Relaxed structures from a DFT study of these cases:
- tetraisopropoxohafnium adsorbed on bare Mo(110)
- the reaction Hf(OiPr)4 → Hf(OiPr)3* + OiPr* (Hf(OiPr)4 = tetraisopropoxohafnium) on bare Mo(110)
- the reaction Hf(OiPr)4 → C12H27HfO4* + H* (by C-H scission; Hf(OiPr)4 = tetraisopropoxohafnium) on bare Mo(110)

They can include metastable forms and reference structures, such as a clean host or a free molecule. Learned potentials proposed many of the starting structures, and made any amorphous part.

A slab (C12H28HfMo88O4), relaxed in r2SCAN+rVV10 with the first 44 atoms held:
133
Lattice="12.9631 0 0 -6.1003 11.8623 0 0 0 30" pbc="T T F"
Mo 6.482 0 6
Mo 9.15 0.539 6
Mo 11.819 1.078 6
Mo 1.525 1.618 6
Mo 4.194 2.157 6
Mo 6.863 2.696 6
Mo 9.532 3.235 6
Mo -0.762 3.774 6
Mo 1.906 4.314 6
Mo 4.575 4.853 6
Mo 7.244 5.392 6
Mo -3.05 5.931 6
Mo -0.381 6.47 6
Mo 2.288 7.01 6
Mo 4.956 7.549 6
Mo 7.625 8.088 6
Mo -2.669 8.627 6
Mo 0 9.166 6
Mo 2.669 9.706 6
Mo 5.338 10.245 6
Mo -4.956 10.784 6
Mo -2.288 11.323 6
Mo 0 0 8.223
Mo 2.669 0.539 8.223
Mo 5.338 1.078 8.223
Mo 8.007 1.618 8.223
Mo 10.676 2.157 8.223
Mo 0.381 2.696 8.223
Mo 3.05 3.235 8.223
Mo 5.719 3.774 8.223
Mo 8.388 4.314 8.223
Mo -1.906 4.853 8.223
Mo 0.763 5.392 8.223
Mo 3.431 5.931 8.223
Mo 6.1 6.47 8.223
Mo 8.769 7.01 8.223
Mo -1.525 7.549 8.223
Mo 1.144 8.088 8.223
Mo 3.813 8.627 8.223
Mo 6.482 9.166 8.223
Mo -3.813 9.706 8.223
Mo -1.144 10.245 8.223
Mo 1.525 10.784 8.223
Mo 4.194 11.323 8.223
Mo 9.155 0.545 10.449
Mo 11.822 1.078 10.444
Mo 1.523 1.618 10.446
Mo -0.762 3.77 10.44
Mo 7.242 5.397 10.449
Mo -3.05 5.931 10.447
Mo -0.001 9.162 10.447
Mo -4.957 10.785 10.447
Mo 6.485 -0.001 10.455
Mo 4.191 2.153 10.452
Mo 6.864 2.698 10.456
Mo 9.534 3.236 10.453
Mo 1.914 4.328 10.463
Mo 4.574 4.852 10.451
Mo -0.365 6.478 10.463
Mo 2.306 7.025 10.468
Mo 4.943 7.536 10.46
Mo 7.62 8.093 10.453
Mo -2.674 8.622 10.45
Mo 2.659 9.693 10.466
Mo 5.329 10.237 10.453
Mo -2.286 11.318 10.454
Mo 0.739 5.371 12.539
Mo 0.019 0.012 12.584
Mo 2.663 0.53 12.599
Mo 5.345 1.079 12.586
Mo 8.008 1.625 12.59
Mo 10.681 2.17 12.593
Mo 0.369 2.679 12.587
Mo 3.045 3.19 12.567
Mo 5.747 3.756 12.564
Mo 8.397 4.319 12.591
Mo -1.915 4.838 12.587
Mo 6.123 6.463 12.568
Mo 8.767 7 12.593
Mo -1.571 7.545 12.572
Mo 6.51 9.165 12.561
Mo -3.818 9.715 12.588
Mo -1.169 10.265 12.565
Mo 1.499 10.808 12.555
Mo 4.208 11.359 12.562
Mo 3.477 5.911 12.705
Mo 1.107 8.116 12.696
Mo 3.8 8.634 12.701
H 4.46 10.999 14.75
H 3.301 3.495 14.795
H -1.235 7.866 14.82
O 3.235 5.551 14.884
O 0.821 7.868 14.908
O 4.004 8.991 14.881
Hf 2.74 7.456 15.289
H 5.544 4.378 15.358
C 4.176 10.256 15.535
H 2.075 10.738 15.45
C 3.402 4.296 15.563
C -0.441 7.88 15.6
H -0.474 10.027 15.696
H -0.514 5.743 15.791
H 6.251 9.862 15.931
H 1.32 4.121 16.063
C 4.794 4.213 16.14
C 2.89 10.724 16.182
C -0.584 6.626 16.432
C -0.584 9.172 16.369
C 5.355 10.165 16.478
H 4.968 3.227 16.577
C 2.289 4.092 16.566
H 3.007 11.742 16.558
H -1.57 9.226 16.835
H 4.932 4.975 16.91
H -1.559 6.611 16.922
H 5.544 11.135 16.942
H 2.395 3.116 17.044
H 2.612 10.073 17.016
H 0.18 9.237 17.148
H 0.194 6.583 17.198
O 2.866 7.511 17.215
H 2.321 4.867 17.336
H 5.154 9.429 17.261
H 5.202 7.124 18.37
C 3.14 7.734 18.583
H 3.379 8.801 18.704
H 4.119 5.848 18.951
C 4.345 6.915 19.012
H 1.058 8.019 19.097
H 1.644 6.361 19.31
C 1.909 7.416 19.415
H 4.62 7.149 20.042
H 2.099 7.618 20.47

A slab (C12H28HfMo88O4), relaxed in r2SCAN+rVV10 with the first 44 atoms held:
133
Lattice="12.9631 0 0 -6.1003 11.8623 0 0 0 30" pbc="T T F"
Mo 6.482 0 6
Mo 9.15 0.539 6
Mo 11.819 1.078 6
Mo 1.525 1.618 6
Mo 4.194 2.157 6
Mo 6.863 2.696 6
Mo 9.532 3.235 6
Mo -0.762 3.774 6
Mo 1.906 4.314 6
Mo 4.575 4.853 6
Mo 7.244 5.392 6
Mo -3.05 5.931 6
Mo -0.381 6.47 6
Mo 2.288 7.01 6
Mo 4.956 7.549 6
Mo 7.625 8.088 6
Mo -2.669 8.627 6
Mo 0 9.166 6
Mo 2.669 9.706 6
Mo 5.338 10.245 6
Mo -4.956 10.784 6
Mo -2.288 11.323 6
Mo 0 0 8.223
Mo 2.669 0.539 8.223
Mo 5.338 1.078 8.223
Mo 8.007 1.618 8.223
Mo 10.676 2.157 8.223
Mo 0.381 2.696 8.223
Mo 3.05 3.235 8.223
Mo 5.719 3.774 8.223
Mo 8.388 4.314 8.223
Mo -1.906 4.853 8.223
Mo 0.763 5.392 8.223
Mo 3.431 5.931 8.223
Mo 6.1 6.47 8.223
Mo 8.769 7.01 8.223
Mo -1.525 7.549 8.223
Mo 1.144 8.088 8.223
Mo 3.813 8.627 8.223
Mo 6.482 9.166 8.223
Mo -3.813 9.706 8.223
Mo -1.144 10.245 8.223
Mo 1.525 10.784 8.223
Mo 4.194 11.323 8.223
Mo 1.533 1.607 10.445
Mo 6.869 2.698 10.45
Mo 9.531 3.238 10.446
Mo 9.892 5.951 10.408
Mo -0.388 6.475 10.44
Mo 2.669 9.705 10.445
Mo 6.489 0.008 10.452
Mo 9.172 0.559 10.471
Mo 11.833 1.095 10.465
Mo 4.193 2.161 10.451
Mo -0.75 3.764 10.457
Mo 1.891 4.302 10.467
Mo 4.578 4.856 10.451
Mo 7.244 5.391 10.452
Mo 2.27 6.992 10.461
Mo 4.953 7.548 10.453
Mo 7.608 8.097 10.453
Mo -2.666 8.628 10.455
Mo -0.002 9.165 10.452
Mo 5.327 10.253 10.452
Mo -4.959 10.78 10.455
Mo -2.283 11.316 10.453
Mo -1.932 4.888 12.519
Mo 2.69 0.509 12.569
Mo 5.35 1.075 12.565
Mo 8 1.624 12.608
Mo 3.092 3.25 12.55
Mo 5.726 3.784 12.583
Mo 8.383 4.339 12.58
Mo 3.444 5.942 12.59
Mo 6.089 6.475 12.594
Mo 8.776 7.004 12.566
Mo -1.532 7.56 12.592
Mo 1.139 8.097 12.578
Mo 3.813 8.626 12.579
Mo 6.483 9.155 12.594
Mo -3.812 9.689 12.587
Mo -1.134 10.232 12.593
Mo 1.516 10.778 12.565
Mo 4.194 11.305 12.59
Mo 6.864 11.817 12.561
Mo 0.441 2.637 12.674
Mo 10.664 2.186 12.752
Mo 0.734 5.416 12.756
H 2.74 1.267 14.666
H 8.043 1.232 14.806
O 0.529 2.561 14.832
O 10.725 2.274 14.899
O 0.677 5.321 14.865
Hf -0.989 4.006 15.008
H 0.229 0.555 15.149
H 2.62 5.946 15.072
H 3.737 11.525 15.072
H 8.221 2.96 15.328
H 1.025 7.877 15.34
C 2.262 1.057 15.644
C 0.782 1.393 15.618
C 8.41 1.921 15.598
H -3.104 7.033 15.564
C 1.712 5.857 15.7
H 2.431 0.011 15.901
C 9.877 1.665 15.882
C 10.159 0.178 15.992
H 8.41 5.125 16.191
C 1.319 7.237 16.182
H 5.115 11.83 16.152
H 2.807 1.69 16.348
H 2.324 3.936 16.441
H 7.794 1.675 16.467
O -1.898 4.805 16.509
H -1.676 7.449 16.519
C -2.699 7.076 16.581
H 2.158 7.716 16.692
H 10.121 2.155 16.835
C 2.01 4.903 16.836
H 3.482 11.602 16.81
H 0.474 7.171 16.871
C 0.276 1.589 17.039
H -0.78 1.858 17.064
C 8.796 5.15 17.215
C -2.748 5.692 17.207
H -3.296 7.786 17.158
H 0.848 2.373 17.539
H 1.118 4.768 17.457
H 2.809 5.301 17.464
H 0.399 0.665 17.609
H 8.764 4.141 17.63
H 8.14 5.791 17.808
H -2.377 5.748 18.241

A slab (C12H28HfMo88O4), relaxed in r2SCAN+rVV10 with the first 44 atoms held:
133
Lattice="12.9631 0 0 -6.1003 11.8623 0 0 0 30" pbc="T T F"
Mo 6.482 0 6
Mo 9.15 0.539 6
Mo 11.819 1.078 6
Mo 1.525 1.618 6
Mo 4.194 2.157 6
Mo 6.863 2.696 6
Mo 9.532 3.235 6
Mo -0.762 3.774 6
Mo 1.906 4.314 6
Mo 4.575 4.853 6
Mo 7.244 5.392 6
Mo -3.05 5.931 6
Mo -0.381 6.47 6
Mo 2.288 7.01 6
Mo 4.956 7.549 6
Mo 7.625 8.088 6
Mo -2.669 8.627 6
Mo 0 9.166 6
Mo 2.669 9.706 6
Mo 5.338 10.245 6
Mo -4.956 10.784 6
Mo -2.288 11.323 6
Mo 0 0 8.223
Mo 2.669 0.539 8.223
Mo 5.338 1.078 8.223
Mo 8.007 1.618 8.223
Mo 10.676 2.157 8.223
Mo 0.381 2.696 8.223
Mo 3.05 3.235 8.223
Mo 5.719 3.774 8.223
Mo 8.388 4.314 8.223
Mo -1.906 4.853 8.223
Mo 0.763 5.392 8.223
Mo 3.431 5.931 8.223
Mo 6.1 6.47 8.223
Mo 8.769 7.01 8.223
Mo -1.525 7.549 8.223
Mo 1.144 8.088 8.223
Mo 3.813 8.627 8.223
Mo 6.482 9.166 8.223
Mo -3.813 9.706 8.223
Mo -1.144 10.245 8.223
Mo 1.525 10.784 8.223
Mo 4.194 11.323 8.223
Mo 9.154 0.542 10.449
Mo 11.827 1.078 10.445
Mo 9.527 3.235 10.439
Mo 1.908 4.316 10.447
Mo 7.239 5.391 10.449
Mo -0.385 6.468 10.45
Mo 2.29 7.018 10.445
Mo 4.958 7.55 10.446
Mo 7.622 8.084 10.449
Mo -2.673 8.623 10.45
Mo 2.672 9.71 10.446
Mo 5.339 10.244 10.449
Mo 6.488 0.002 10.455
Mo 1.541 1.633 10.465
Mo 4.187 2.144 10.453
Mo 6.847 2.682 10.466
Mo -0.765 3.771 10.45
Mo 4.568 4.835 10.468
Mo 9.911 5.927 10.454
Mo -0.002 9.171 10.457
Mo -4.943 10.791 10.452
Mo -2.273 11.34 10.47
Mo -1.152 10.197 12.547
Mo 8.058 1.656 12.568
Mo 10.682 2.163 12.59
Mo 0.341 2.678 12.555
Mo 5.677 3.756 12.594
Mo 8.376 4.327 12.586
Mo -1.927 4.855 12.585
Mo 0.734 5.42 12.551
Mo 3.452 5.991 12.566
Mo 6.099 6.469 12.599
Mo 8.761 7.005 12.594
Mo -1.538 7.547 12.597
Mo 1.144 8.078 12.566
Mo 3.827 8.619 12.592
Mo 6.478 9.161 12.586
Mo -3.829 9.671 12.582
Mo 1.55 10.76 12.585
Mo 4.222 11.323 12.57
Mo 6.845 11.853 12.573
Mo 2.662 0.511 12.683
Mo 5.414 1.044 12.723
Mo 3.002 3.315 12.704
H 1.922 11.091 14.721
O 2.479 3.419 14.81
H 1.055 4.901 14.776
O 2.661 0.46 14.891
O 5.588 0.799 14.869
H -4.107 10.392 15.025
H 8.251 1.608 15.06
Hf 3.935 2.007 15.159
H 0.396 10.216 15.189
H 3.263 5.875 15.425
C 1.703 4.387 15.523
C 1.13 10.965 15.495
H 0.193 0.09 15.69
C -3.882 11.226 15.714
C 6.593 0.435 15.828
C 7.625 1.535 15.964
H 0.162 2.95 15.963
H 7.155 2.504 16.124
H -1.894 10.49 16.075
C 2.6 5.416 16.168
H 1.678 10.572 16.355
C -5.159 11.624 16.418
C 0.79 3.671 16.494
H 2.003 6.208 16.622
C -2.772 10.796 16.648
H 6.06 0.326 16.781
H 8.305 1.321 16.793
H 3.217 4.942 16.933
O 4.442 2.495 16.957
H 0.14 4.388 17
H 7.394 10.775 16.97
H 1.128 0.581 17.118
H 1.383 3.142 17.246
H -3.098 9.948 17.254
H -2.493 11.613 17.323
H 6.402 4.208 17.379
C 5.038 2.745 18.211
C 5.715 4.107 18.22
H 4.975 4.907 18.151
H 5.806 1.974 18.376
H 6.278 4.242 19.146
H 3.214 3.388 19.159
H 3.505 1.644 19.264
C 3.983 2.624 19.298
H 4.427 2.759 20.286

A slab (C12H28HfMo88O4), relaxed in r2SCAN+rVV10 with the first 44 atoms held:
133
Lattice="12.9631 0 0 -6.1003 11.8623 0 0 0 30" pbc="T T F"
Mo 6.482 0 6
Mo 9.15 0.539 6
Mo 11.819 1.078 6
Mo 1.525 1.618 6
Mo 4.194 2.157 6
Mo 6.863 2.696 6
Mo 9.532 3.235 6
Mo -0.762 3.774 6
Mo 1.906 4.314 6
Mo 4.575 4.853 6
Mo 7.244 5.392 6
Mo -3.05 5.931 6
Mo -0.381 6.47 6
Mo 2.288 7.01 6
Mo 4.956 7.549 6
Mo 7.625 8.088 6
Mo -2.669 8.627 6
Mo 0 9.166 6
Mo 2.669 9.706 6
Mo 5.338 10.245 6
Mo -4.956 10.784 6
Mo -2.288 11.323 6
Mo 0 0 8.223
Mo 2.669 0.539 8.223
Mo 5.338 1.078 8.223
Mo 8.007 1.618 8.223
Mo 10.676 2.157 8.223
Mo 0.381 2.696 8.223
Mo 3.05 3.235 8.223
Mo 5.719 3.774 8.223
Mo 8.388 4.314 8.223
Mo -1.906 4.853 8.223
Mo 0.763 5.392 8.223
Mo 3.431 5.931 8.223
Mo 6.1 6.47 8.223
Mo 8.769 7.01 8.223
Mo -1.525 7.549 8.223
Mo 1.144 8.088 8.223
Mo 3.813 8.627 8.223
Mo 6.482 9.166 8.223
Mo -3.813 9.706 8.223
Mo -1.144 10.245 8.223
Mo 1.525 10.784 8.223
Mo 4.194 11.323 8.223
Mo 9.15 0.536 10.448
Mo 4.193 2.157 10.446
Mo 1.909 4.312 10.444
Mo 4.575 4.855 10.44
Mo 2.287 7.007 10.436
Mo 7.624 8.086 10.448
Mo -2.674 8.63 10.45
Mo -0.004 9.169 10.449
Mo 0.377 11.858 10.45
Mo 11.811 1.064 10.471
Mo 1.513 1.607 10.462
Mo 6.866 2.694 10.451
Mo 9.537 3.235 10.454
Mo -0.755 3.774 10.452
Mo 7.242 5.389 10.452
Mo -3.046 5.931 10.456
Mo -0.38 6.47 10.454
Mo 4.964 7.564 10.46
Mo 2.685 9.714 10.462
Mo 5.357 10.264 10.469
Mo -4.971 10.777 10.47
Mo -2.295 11.328 10.451
Mo 3.787 8.604 12.537
Mo 2.694 0.539 12.583
Mo 5.343 1.09 12.572
Mo 7.985 1.642 12.563
Mo 10.653 2.179 12.562
Mo 0.378 2.728 12.577
Mo 3.075 3.261 12.563
Mo 5.715 3.767 12.597
Mo 8.4 4.316 12.587
Mo -1.907 4.86 12.592
Mo 0.769 5.414 12.583
Mo 3.42 5.922 12.587
Mo 6.099 6.417 12.565
Mo 8.8 6.988 12.565
Mo -1.515 7.552 12.593
Mo 1.134 8.078 12.59
Mo -3.793 9.682 12.563
Mo -1.145 10.234 12.588
Mo 1.477 10.776 12.568
Mo 6.52 9.129 12.698
Mo 4.153 11.359 12.698
Mo 6.856 11.855 12.73
H 2.808 1.19 14.824
H 6.481 6.689 14.806
H 1.737 11.085 14.811
H 0.984 2.888 14.855
O 6.245 8.735 14.867
O 3.795 11.116 14.895
O 0.193 0.216 14.962
Hf 5.701 10.624 15.268
H 8.611 1.477 15.459
C 6.392 7.494 15.572
C 2.537 11.191 15.579
H 8.528 7.71 15.678
H -3.46 11.522 15.746
C 2.422 0.728 15.755
C 0.576 2.456 15.79
H -0.504 2.604 15.809
H 4.274 7.191 15.753
C 0.941 0.994 15.913
H 2.494 9.084 16.001
C 8.491 0.692 16.213
C 5.156 7.221 16.399
C 7.688 7.517 16.352
C 2.398 10.031 16.54
H 2.991 1.202 16.559
H 1.031 3.041 16.594
H 7.503 0.799 16.665
H 7.854 6.558 16.845
H 0.629 0.639 16.902
H 5.244 6.254 16.898
H 9.254 0.834 16.983
H 1.415 10.053 17.014
H 7.656 8.306 17.108
H 5.024 7.996 17.158
O 5.821 10.669 17.2
H 3.165 10.085 17.317
H 11.726 1.15 18.382
C 6.099 10.909 18.563
H 7.184 11.07 18.66
H 10.394 0.145 18.976
C 11.474 0.301 19.021
H 6.256 8.811 19.069
H 4.643 9.504 19.306
C 5.715 9.698 19.397
H 11.742 0.55 20.049
H 5.944 9.872 20.45

A slab (C12H28HfMo88O4), relaxed in r2SCAN+rVV10 with the first 44 atoms held:
133
Lattice="12.9631 0 0 -6.1003 11.8623 0 0 0 30" pbc="T T F"
Mo 6.482 0 6
Mo 9.15 0.539 6
Mo 11.819 1.078 6
Mo 1.525 1.618 6
Mo 4.194 2.157 6
Mo 6.863 2.696 6
Mo 9.532 3.235 6
Mo -0.762 3.774 6
Mo 1.906 4.314 6
Mo 4.575 4.853 6
Mo 7.244 5.392 6
Mo -3.05 5.931 6
Mo -0.381 6.47 6
Mo 2.288 7.01 6
Mo 4.956 7.549 6
Mo 7.625 8.088 6
Mo -2.669 8.627 6
Mo 0 9.166 6
Mo 2.669 9.706 6
Mo 5.338 10.245 6
Mo -4.956 10.784 6
Mo -2.288 11.323 6
Mo 0 0 8.223
Mo 2.669 0.539 8.223
Mo 5.338 1.078 8.223
Mo 8.007 1.618 8.223
Mo 10.676 2.157 8.223
Mo 0.381 2.696 8.223
Mo 3.05 3.235 8.223
Mo 5.719 3.774 8.223
Mo 8.388 4.314 8.223
Mo -1.906 4.853 8.223
Mo 0.763 5.392 8.223
Mo 3.431 5.931 8.223
Mo 6.1 6.47 8.223
Mo 8.769 7.01 8.223
Mo -1.525 7.549 8.223
Mo 1.144 8.088 8.223
Mo 3.813 8.627 8.223
Mo 6.482 9.166 8.223
Mo -3.813 9.706 8.223
Mo -1.144 10.245 8.223
Mo 1.525 10.784 8.223
Mo 4.194 11.323 8.223
Mo 9.532 3.242 10.449
Mo 1.908 4.313 10.446
Mo 2.263 7.031 10.403
Mo 4.951 7.554 10.441
Mo -2.675 8.625 10.449
Mo -4.957 10.779 10.442
Mo 9.159 0.537 10.455
Mo 11.827 1.086 10.454
Mo 1.547 1.633 10.46
Mo 4.213 2.171 10.473
Mo 6.867 2.687 10.454
Mo -0.758 3.775 10.451
Mo 4.59 4.843 10.456
Mo 7.226 5.376 10.466
Mo -3.053 5.937 10.452
Mo -0.383 6.465 10.453
Mo 7.607 8.068 10.464
Mo -0.018 9.173 10.45
Mo 2.669 9.71 10.456
Mo 5.339 10.243 10.453
Mo -2.294 11.333 10.453
Mo 0.38 11.856 10.457
Mo 8.055 1.594 12.549
Mo 3.388 5.983 12.503
Mo 0.001 0.001 12.576
Mo 2.661 0.519 12.568
Mo 5.332 1.027 12.608
Mo 10.696 2.153 12.582
Mo 0.378 2.691 12.596
Mo 8.426 4.321 12.56
Mo -1.896 4.856 12.592
Mo 0.745 5.417 12.583
Mo 8.786 7.007 12.581
Mo -1.539 7.549 12.598
Mo 1.145 8.082 12.563
Mo 3.803 8.639 12.592
Mo 6.481 9.168 12.585
Mo -3.807 9.702 12.58
Mo -1.146 10.22 12.582
Mo 1.534 10.768 12.579
Mo 4.209 11.31 12.589
Mo 3.018 3.266 12.72
Mo 5.766 3.726 12.694
Mo 6.073 6.485 12.761
H 6.109 0.866 14.706
H 0.987 2.87 14.756
O 5.73 3.664 14.809
O 2.964 3.446 14.914
O 5.97 6.406 14.863
H 8.096 2.134 15.024
Hf 4.257 5.147 15.016
H 6.708 9.025 15.021
H 4.49 1.445 15.309
H 7.902 6.899 15.332
H 2.326 0.913 15.449
C 5.552 1.361 15.536
C 1.765 2.998 15.553
H 3.021 8.586 15.676
C 6.159 2.723 15.804
C 6.898 6.999 15.782
C 7.67 2.662 15.891
H 8.12 3.656 15.914
H 1.053 4.979 16.013
C 6.58 8.469 15.963
H 1.508 7.774 16.081
C 1.98 1.643 16.19
H 5.551 8.606 16.298
H 5.68 0.682 16.382
C 1.212 4.023 16.516
O 3.548 6.108 16.533
C 2.409 8.225 16.507
H 1.042 1.27 16.606
H 7.262 8.926 16.684
H 7.979 2.11 16.782
H 5.766 3.099 16.763
H 0.255 3.674 16.908
H 2.72 1.712 16.991
H 7.092 5.194 16.951
C 6.871 6.25 17.102
H 2.117 9.084 17.116
H 1.902 4.181 17.345
C 3.165 7.202 17.337
H 5.889 6.339 17.574
H 4.085 7.671 17.72
H 7.621 6.66 17.782
H 1.388 6.331 18.209
C 2.352 6.726 18.531
H 2.888 5.944 19.072
H 2.17 7.556 19.216

A slab (C12H28HfMo88O4), relaxed in r2SCAN+rVV10 with the first 44 atoms held:
133
Lattice="12.9631 0 0 -6.1003 11.8623 0 0 0 30" pbc="T T F"
Mo 6.482 0 6
Mo 9.15 0.539 6
Mo 11.819 1.078 6
Mo 1.525 1.618 6
Mo 4.194 2.157 6
Mo 6.863 2.696 6
Mo 9.532 3.235 6
Mo -0.762 3.774 6
Mo 1.906 4.314 6
Mo 4.575 4.853 6
Mo 7.244 5.392 6
Mo -3.05 5.931 6
Mo -0.381 6.47 6
Mo 2.288 7.01 6
Mo 4.956 7.549 6
Mo 7.625 8.088 6
Mo -2.669 8.627 6
Mo 0 9.166 6
Mo 2.669 9.706 6
Mo 5.338 10.245 6
Mo -4.956 10.784 6
Mo -2.288 11.323 6
Mo 0 0 8.223
Mo 2.669 0.539 8.223
Mo 5.338 1.078 8.223
Mo 8.007 1.618 8.223
Mo 10.676 2.157 8.223
Mo 0.381 2.696 8.223
Mo 3.05 3.235 8.223
Mo 5.719 3.774 8.223
Mo 8.388 4.314 8.223
Mo -1.906 4.853 8.223
Mo 0.763 5.392 8.223
Mo 3.431 5.931 8.223
Mo 6.1 6.47 8.223
Mo 8.769 7.01 8.223
Mo -1.525 7.549 8.223
Mo 1.144 8.088 8.223
Mo 3.813 8.627 8.223
Mo 6.482 9.166 8.223
Mo -3.813 9.706 8.223
Mo -1.144 10.245 8.223
Mo 1.525 10.784 8.223
Mo 4.194 11.323 8.223
Mo 6.87 2.697 10.447
Mo 9.53 3.239 10.441
Mo -0.754 3.764 10.45
Mo 7.242 5.389 10.449
Mo 9.889 5.948 10.409
Mo -0.388 6.474 10.442
Mo 4.949 7.547 10.445
Mo 7.604 8.093 10.44
Mo 2.669 9.71 10.444
Mo 6.488 0.009 10.451
Mo 9.175 0.562 10.468
Mo 11.826 1.093 10.46
Mo 1.525 1.595 10.459
Mo 4.187 2.154 10.463
Mo 1.895 4.302 10.456
Mo 4.577 4.857 10.451
Mo 2.268 6.996 10.462
Mo -2.668 8.621 10.457
Mo 0.002 9.16 10.451
Mo 5.33 10.263 10.456
Mo -4.955 10.782 10.462
Mo -2.27 11.316 10.45
Mo -1.945 4.89 12.513
Mo 2.659 0.535 12.648
Mo 5.341 1.091 12.597
Mo 7.997 1.629 12.585
Mo 0.422 2.671 12.628
Mo 3.089 3.262 12.564
Mo 5.72 3.785 12.584
Mo 8.383 4.328 12.588
Mo 3.445 5.95 12.582
Mo 6.089 6.473 12.601
Mo 8.765 6.976 12.573
Mo -1.526 7.547 12.599
Mo 1.131 8.108 12.573
Mo 3.815 8.627 12.574
Mo 6.477 9.131 12.576
Mo -3.812 9.625 12.554
Mo -1.142 10.225 12.605
Mo 1.521 10.796 12.56
Mo 4.213 11.324 12.591
Mo -6.023 11.786 12.656
Mo 10.652 2.177 12.758
Mo 0.749 5.422 12.753
H -1.803 11.79 13.702
C 1.231 0.238 14.588
H 2.354 0.315 14.697
O 0.516 2.57 14.749
O 10.755 2.288 14.903
O 0.682 5.327 14.862
H 7.983 1.751 15.01
Hf -0.964 4.016 15.006
H 3.43 11.686 15.019
H -5.063 11.133 15.072
H 2.427 6.339 15.207
H 0.528 7.942 15.305
C 0.652 1.334 15.47
H 8.48 3.309 15.719
H -0.359 1.024 15.751
C 1.516 6.072 15.767
C 9.999 0.209 15.939
C 9.942 1.726 15.95
C 8.515 2.226 15.853
H 4.918 11.689 15.999
H -2.642 7.143 16.184
C 0.804 7.342 16.182
H 8.947 6.041 16.279
H 2.477 1.912 16.456
H 2.417 4.303 16.588
O -1.727 4.698 16.64
C 1.469 1.584 16.725
H -0.113 7.101 16.725
H 7.95 1.96 16.75
H 1.446 7.952 16.82
H 3.325 11.666 16.776
H 10.374 2.095 16.89
C 1.898 5.194 16.939
C -3.244 6.542 16.87
H 1.549 0.662 17.304
H 1.008 2.348 17.355
H 1.006 4.893 17.496
C -2.381 5.516 17.584
H 2.56 5.738 17.616
H 9.234 7.208 17.586
H 8.973 4.142 17.999
H -1.604 6.039 18.162
C 9.775 4.649 18.538
H 10.415 3.897 19.003
H 9.328 5.258 19.326

A slab (C12H28HfMo88O4), relaxed in r2SCAN+rVV10 with the first 44 atoms held:
133
Lattice="12.9631 0 0 -6.1003 11.8623 0 0 0 30" pbc="T T F"
Mo 6.482 0 6
Mo 9.15 0.539 6
Mo 11.819 1.078 6
Mo 1.525 1.618 6
Mo 4.194 2.157 6
Mo 6.863 2.696 6
Mo 9.532 3.235 6
Mo -0.762 3.774 6
Mo 1.906 4.314 6
Mo 4.575 4.853 6
Mo 7.244 5.392 6
Mo -3.05 5.931 6
Mo -0.381 6.47 6
Mo 2.288 7.01 6
Mo 4.956 7.549 6
Mo 7.625 8.088 6
Mo -2.669 8.627 6
Mo 0 9.166 6
Mo 2.669 9.706 6
Mo 5.338 10.245 6
Mo -4.956 10.784 6
Mo -2.288 11.323 6
Mo 0 0 8.223
Mo 2.669 0.539 8.223
Mo 5.338 1.078 8.223
Mo 8.007 1.618 8.223
Mo 10.676 2.157 8.223
Mo 0.381 2.696 8.223
Mo 3.05 3.235 8.223
Mo 5.719 3.774 8.223
Mo 8.388 4.314 8.223
Mo -1.906 4.853 8.223
Mo 0.763 5.392 8.223
Mo 3.431 5.931 8.223
Mo 6.1 6.47 8.223
Mo 8.769 7.01 8.223
Mo -1.525 7.549 8.223
Mo 1.144 8.088 8.223
Mo 3.813 8.627 8.223
Mo 6.482 9.166 8.223
Mo -3.813 9.706 8.223
Mo -1.144 10.245 8.223
Mo 1.525 10.784 8.223
Mo 4.194 11.323 8.223
Mo 9.154 0.544 10.437
Mo 4.169 2.15 10.448
Mo 6.863 2.697 10.449
Mo 1.901 4.318 10.45
Mo 7.238 5.395 10.444
Mo 9.911 5.927 10.447
Mo 2.291 6.999 10.438
Mo 4.956 7.547 10.45
Mo 7.62 8.089 10.449
Mo 5.34 10.246 10.443
Mo -2.3 11.325 10.437
Mo 0.397 11.84 10.432
Mo 11.822 1.073 10.45
Mo 1.535 1.63 10.468
Mo 9.53 3.233 10.451
Mo -0.758 3.767 10.456
Mo 4.566 4.84 10.456
Mo -0.378 6.469 10.462
Mo -2.671 8.629 10.458
Mo -0.005 9.167 10.473
Mo 2.671 9.696 10.465
Mo -4.947 10.795 10.456
Mo 5.361 1.076 12.549
Mo 8.001 1.605 12.614
Mo 10.659 2.147 12.586
Mo 0.362 2.696 12.567
Mo 5.754 3.761 12.582
Mo 8.387 4.319 12.587
Mo -1.915 4.839 12.6
Mo 0.732 5.44 12.57
Mo 3.429 5.977 12.569
Mo 6.097 6.453 12.594
Mo 8.751 6.99 12.599
Mo -1.605 7.475 12.595
Mo 1.105 8.077 12.632
Mo 3.837 8.634 12.575
Mo 6.477 9.151 12.582
Mo -3.784 9.681 12.574
Mo -1.142 10.211 12.638
Mo 1.576 10.842 12.606
Mo 4.19 11.32 12.585
Mo 6.855 11.855 12.579
Mo 2.666 0.483 12.718
Mo 3.025 3.27 12.673
O 0.488 9.672 14.033
O 2.721 0.455 14.947
O 3.3 3.461 14.85
H 3.185 5.512 14.926
Hf 4.296 1.708 15.017
H 0.102 0.078 15.185
H -4.034 10.412 15.3
H 0.988 4.497 15.498
C 0.47 9.724 15.491
C 3.131 4.654 15.63
H -1.494 8.821 15.567
H 2.549 10.299 15.627
H -0.151 7.676 15.725
H 2.261 8.554 15.721
H 0.107 10.732 15.729
C -4.01 11.379 15.831
H 7.577 3.246 15.999
C -0.498 8.678 15.998
C 1.874 9.534 16.02
H 7.52 0.784 16.116
H 5.227 4.8 16.093
C -5.424 11.833 16.114
C 1.758 4.642 16.263
O 5.629 1.498 16.381
H 0.676 0.941 16.617
C 4.268 4.79 16.618
H 7.019 11.103 16.737
H 1.566 5.588 16.774
H -2.157 10.933 16.85
C 6.958 1.371 16.858
C 7.595 2.743 16.969
H 1.681 3.828 16.989
H -0.58 8.736 17.086
H 1.87 9.594 17.11
C -3.178 11.236 17.091
H 4.173 5.723 17.176
H 8.636 2.659 17.289
H 4.266 3.959 17.331
H 2.963 0.322 17.638
H 7.054 3.356 17.695
H -3.614 10.483 17.749
H 0.341 11.524 18.075
C 6.938 0.628 18.182
H 7.954 0.458 18.545
H 6.394 1.21 18.93
